Relaxed crystal structures

ThOs4Sb12 (Im-3), relaxed in r2SCAN:
{"group": "Im-3", "cell": {"a": 9.344}, "sites": [["Th", "2a", 0, 0, 0], ["Os", "8c", 0.25, 0.25, 0.25], ["Sb", "24g", 0, 0.1563, 0.3392]]}

YbOs3PtSb12 (R-3), relaxed in r2SCAN:
{"group": "R-3", "cell": {"a": 13.234, "c": 8.147}, "sites": [["Yb", "3a", 0, 0, 0], ["Pt", "3b", 0, 0, 0.5], ["Os", "9d", 0.5, 0, 0.5], ["Sb", "18f", 0.1675, 0.1786, 0.3277], ["Sb", "18f", 0.0607, 0.2775, 0.12]]}

NdOs3IrSb12 (R-3), relaxed in r2SCAN:
{"group": "R-3", "cell": {"a": 13.212, "c": 8.121}, "sites": [["Nd", "3a", 0, 0, 0], ["Ir", "3b", 0, 0, 0.5], ["Os", "9d", 0.5, 0, 0.5], ["Sb", "18f", 0.1658, 0.1757, 0.3296], ["Sb", "18f", 0.0611, 0.2784, 0.1214]]}

HoOs3IrP12 (R-3), relaxed in r2SCAN:
{"group": "R-3", "cell": {"a": 11.413, "c": 7.015}, "sites": [["Ho", "3a", 0, 0, 0], ["Ir", "3b", 0, 0, 0.5], ["Os", "9d", 0.5, 0, 0.5], ["P", "18f", 0.1664, 0.19, 0.3295], ["P", "18f", 0.0708, 0.2836, 0.141]]}

LaOs3IrSb12 (R-3), relaxed in r2SCAN:
{"group": "R-3", "cell": {"a": 13.221, "c": 8.122}, "sites": [["La", "3a", 0, 0, 0], ["Ir", "3b", 0, 0, 0.5], ["Os", "9d", 0.5, 0, 0.5], ["Sb", "18f", 0.1663, 0.1761, 0.3303], ["Sb", "18f", 0.0611, 0.2791, 0.1216]]}

SrOs3PtSb12 (R-3), relaxed in r2SCAN:
{"group": "R-3", "cell": {"a": 13.272, "c": 8.153}, "sites": [["Sr", "3a", 0, 0, 0], ["Pt", "3b", 0, 0, 0.5], ["Os", "9d", 0.5, 0, 0.5], ["Sb", "18f", 0.1686, 0.1796, 0.3294], ["Sb", "18f", 0.0609, 0.2788, 0.1208]]}

CaOs3PtSb12 (R-3), relaxed in r2SCAN:
{"group": "R-3", "cell": {"a": 13.243, "c": 8.148}, "sites": [["Ca", "3a", 0, 0, 0], ["Pt", "3b", 0, 0, 0.5], ["Os", "9d", 0.5, 0, 0.5], ["Sb", "18f", 0.1679, 0.179, 0.3284], ["Sb", "18f", 0.0607, 0.2779, 0.1203]]}

CaNiOs3Sb12 (R-3), relaxed in r2SCAN:
{"group": "R-3", "cell": {"a": 13.146, "c": 8.123}, "sites": [["Ca", "3a", 0, 0, 0], ["Ni", "3b", 0, 0, 0.5], ["Os", "9d", 0.5, 0, 0.5], ["Sb", "18f", 0.1639, 0.1739, 0.3321], ["Sb", "18f", 0.0614, 0.2787, 0.1211]]}

CaOs3PdSb12 (R-3), relaxed in r2SCAN:
{"group": "R-3", "cell": {"a": 13.257, "c": 8.144}, "sites": [["Ca", "3a", 0, 0, 0], ["Pd", "3b", 0, 0, 0.5], ["Os", "9d", 0.5, 0, 0.5], ["Sb", "18f", 0.1681, 0.1791, 0.3288], ["Sb", "18f", 0.0606, 0.2778, 0.1203]]}

SrCaOs6Pt2Sb24 (R-3), relaxed in r2SCAN:
{"group": "R-3", "cell": {"a": 13.257, "c": 16.303}, "sites": [["Ca", "3a", 0, 0, 0], ["Sr", "3b", 0, 0, 0.5], ["Pt", "6c", 0, 0, 0.2502], ["Os", "18f", 0.5, 0.0003, 0.25], ["Sb", "18f", 0.8322, 0.8212, 0.1643], ["Sb", "18f", 0.9392, 0.7222, 0.0602], ["Sb", "18f", 0.8314, 0.8203, 0.6646], ["Sb", "18f", 0.9392, 0.7211, 0.5604]]}

Sr2CaOs9Pt3Sb36 (P-3), relaxed in r2SCAN:
{"group": "P-3", "cell": {"a": 13.262, "c": 8.153}, "sites": [["Ca", "1a", 0, 0, 0], ["Sr", "2d", "1/3", "2/3", 0.6656], ["Pt", "1b", 0, 0, 0.5], ["Pt", "2d", "1/3", "2/3", 0.1665], ["Os", "3f", 0.5, 0, 0.5], ["Os", "6g", 0.1666, 0.3331, 0.8333], ["Sb", "6g", 0.1677, 0.1786, 0.3282], ["Sb", "6g", 0.0607, 0.2776, 0.1201], ["Sb", "6g", 0.8354, 0.5132, 0.6633], ["Sb", "6g", 0.4981, 0.1537, 0.0041], ["Sb", "6g", 0.7277, 0.6124, 0.4544], ["Sb", "6g", 0.6059, 0.0545, 0.2126]]}
